Relaxed structures: P63/mmc MnAs(10-10) on P-4m2 AlInP2(001) [zincblende (100)]

3 cells of MnAs(10-10) on 4 of AlInP2(001), with [0001] along [110]; the film is strained by +0.9% and −0.5% in the plane and −0.2% along its normal. The learned potential PET-MAD placed the film on the substrate, for up to three pairs of terminations. DFT then relaxed up to 6 Å on each side of the interface, with the rest of the substrate held and the rest of the film rigid, and the same atoms of each slab alone.

The interface (16 Al, 24 As, 16 In, 24 Mn and 32 P atoms), relaxed in r2SCAN+rVV10:
112
Lattice="3.9996 3.9996 0 -7.9992 7.9992 0 0 0 48" pbc="T T F"
In -0.004 0.006 6.982
In -4.003 4.006 6.982
P -0.002 2.36 7.284
P -0.002 5.654 7.283
P -4.002 6.36 7.284
P -4.001 9.653 7.283
Al 1.999 2.001 8.644
Al -2.001 6 8.644
Al 1.997 5.999 8.642
Al -2.003 9.999 8.642
P -2.015 4.001 9.962
P 2.019 3.999 9.963
P -6.015 8 9.962
P -1.981 7.998 9.963
In 0 0 11.507
In -4 4 11.507
In 0 4 11.507
In -4 7.999 11.507
P 0 2 13.056
P -4 5.999 13.056
P 0 5.999 13.056
P -4 9.999 13.056
Al -2 2 14.351
Al 2 2 14.351
Al -5.999 5.999 14.351
Al -2 5.999 14.351
P -2 4 15.645
P 2 4 15.645
P -5.999 7.999 15.645
P -2 7.999 15.645
In 0 0 17.195
In -4 4 17.195
In 0 4 17.195
In -4 7.999 17.195
P 0 2 18.744
P -4 5.999 18.744
P 0 5.999 18.744
P -4 9.999 18.744
Al -2 2 20.039
Al 2 2 20.039
Al -5.999 5.999 20.039
Al -2 5.999 20.039
P -2 4 21.333
P 2 4 21.333
P -5.999 7.999 21.333
P -2 7.999 21.333
In -4.01 8.059 22.848
In -3.984 4.014 22.896
In -0.005 3.95 22.88
In -4 11.97 22.911
P 0.085 5.963 24.381
P -3.985 6.093 24.385
P -0.002 1.966 24.468
P -4.051 9.968 24.509
Al -1.924 5.958 25.592
Al -5.98 5.98 25.684
Al 1.921 2.048 25.844
Al 2.024 5.954 25.809
P -2.342 4.049 26.815
P -6.089 7.928 27.049
P -1.627 8.022 27.001
P 2.026 3.948 27.26
In -3.822 7.804 28.12
In -0.29 4.52 28.177
As -4.441 4.699 29.084
As -6.95 7.429 29.209
As -1.572 2.251 29.435
Mn 2.563 3.752 29.822
Mn 0.058 6.405 30.329
Mn -2.705 9.061 30.368
Mn 0.597 1.679 30.517
Mn -1.97 4.443 30.524
Mn -4.72 7.025 30.508
As -5.025 9.46 31.318
As 0.414 4.084 31.405
As -2.337 6.754 31.357
As -0.481 0.63 32.477
As -3.052 3.375 32.539
As -5.728 6.039 32.55
Mn -0.691 3.031 33.538
Mn -3.372 5.718 33.547
Mn -6.072 8.408 33.501
Mn 1.282 5.044 33.599
Mn -1.392 7.708 33.564
Mn -4.057 10.367 33.564
As 1.615 2.709 34.634
As -1.051 5.376 34.634
As -3.717 8.042 34.634
As -1.717 2.043 35.71
As -4.384 4.709 35.71
As -7.05 7.375 35.71
Mn 0.616 1.709 36.786
Mn 2.615 3.709 36.786
Mn -2.051 4.376 36.786
Mn -0.051 6.376 36.786
Mn -4.717 7.042 36.786
Mn -2.717 9.042 36.786
As 0.282 4.043 37.862
As -2.384 6.709 37.862
As -5.051 9.375 37.862
As -0.384 0.709 38.938
As -3.051 3.376 38.938
As -5.717 6.042 38.938
Mn -0.718 3.042 40.014
Mn 1.282 5.042 40.014
Mn -3.384 5.709 40.014
Mn -1.384 7.709 40.014
Mn -6.05 8.375 40.014
Mn -4.051 10.375 40.014
As 1.615 2.709 41.09
As -1.051 5.376 41.09
As -3.717 8.042 41.09

The strained slab of P63/mmc MnAs(10-10) alone (24 As and 24 Mn atoms), relaxed in r2SCAN+rVV10:
48
Lattice="3.9996 3.9996 0 -7.9992 7.9992 0 0 0 25.6" pbc="T T F"
As -1.97 2.016 6.912
As -4.637 4.682 6.912
As -7.303 7.349 6.912
Mn 0.322 1.641 8.004
Mn 2.403 3.723 8.003
Mn -2.345 4.308 8.004
Mn -0.263 6.39 8.003
Mn -5.011 6.974 8.004
Mn -2.929 9.056 8.003
As 0.029 4.016 8.944
As -2.637 6.682 8.944
As -5.303 9.348 8.944
As -0.637 0.682 10.183
As -3.304 3.349 10.183
As -5.97 6.015 10.183
Mn -0.964 3.022 11.179
Mn 1.023 5.009 11.179
Mn -3.631 5.688 11.179
Mn -1.644 7.675 11.179
Mn -6.297 8.355 11.179
Mn -4.31 10.342 11.179
As 1.362 2.682 12.262
As -1.304 5.349 12.262
As -3.97 8.015 12.262
As -1.971 2.016 13.338
As -4.637 4.682 13.338
As -7.303 7.348 13.338
Mn 0.362 1.682 14.414
Mn 2.362 3.682 14.414
Mn -2.304 4.349 14.414
Mn -0.304 6.349 14.414
Mn -4.97 7.015 14.414
Mn -2.97 9.015 14.414
As 0.029 4.016 15.49
As -2.637 6.682 15.49
As -5.304 9.348 15.49
As -0.637 0.682 16.566
As -3.304 3.349 16.566
As -5.97 6.015 16.566
Mn -0.971 3.015 17.642
Mn 1.029 5.015 17.642
Mn -3.637 5.682 17.642
Mn -1.637 7.682 17.642
Mn -6.303 8.348 17.642
Mn -4.304 10.348 17.642
As 1.362 2.682 18.718
As -1.304 5.349 18.718
As -3.97 8.015 18.718
